Relaxed structures from a DFT study of these cases:
- cleavage on the (110) plane of AlAs (F-43m)
- the (110) surface of AlAs (F-43m); cut between atomic planes 2.01 Å apart, with Al and As outermost on both sides

They can include metastable forms, forms that only their symmetry keeps from distorting, and reference structures, such as a clean host or a free molecule. Many lattices were held, and may come from another functional. Learned potentials proposed many of the starting structures, and made any amorphous part.

A slab (9 Al and 9 As atoms), relaxed in r2SCAN with the first 6 atoms held:
18
Lattice="4.013 0 0 0 5.6752 0 0 0 28.6" pbc="T T F"
Al 2.007 2.838 12.27
As 0 4.256 12.27
Al 0 0 14.276
As 2.007 1.419 14.276
Al 2.007 2.838 16.283
As 0 4.256 16.283
As 2.007 1.582 6.04
Al 0 0.422 6.717
Al 2.007 2.819 8.167
As 0 4.244 8.27
As 2.007 1.442 10.241
Al 0 0.01 10.281
Al 0 0.01 18.272
As 2.007 1.442 18.312
As 0 4.244 20.283
Al 2.007 2.819 20.386
Al 0 0.422 21.835
As 2.007 1.582 22.513
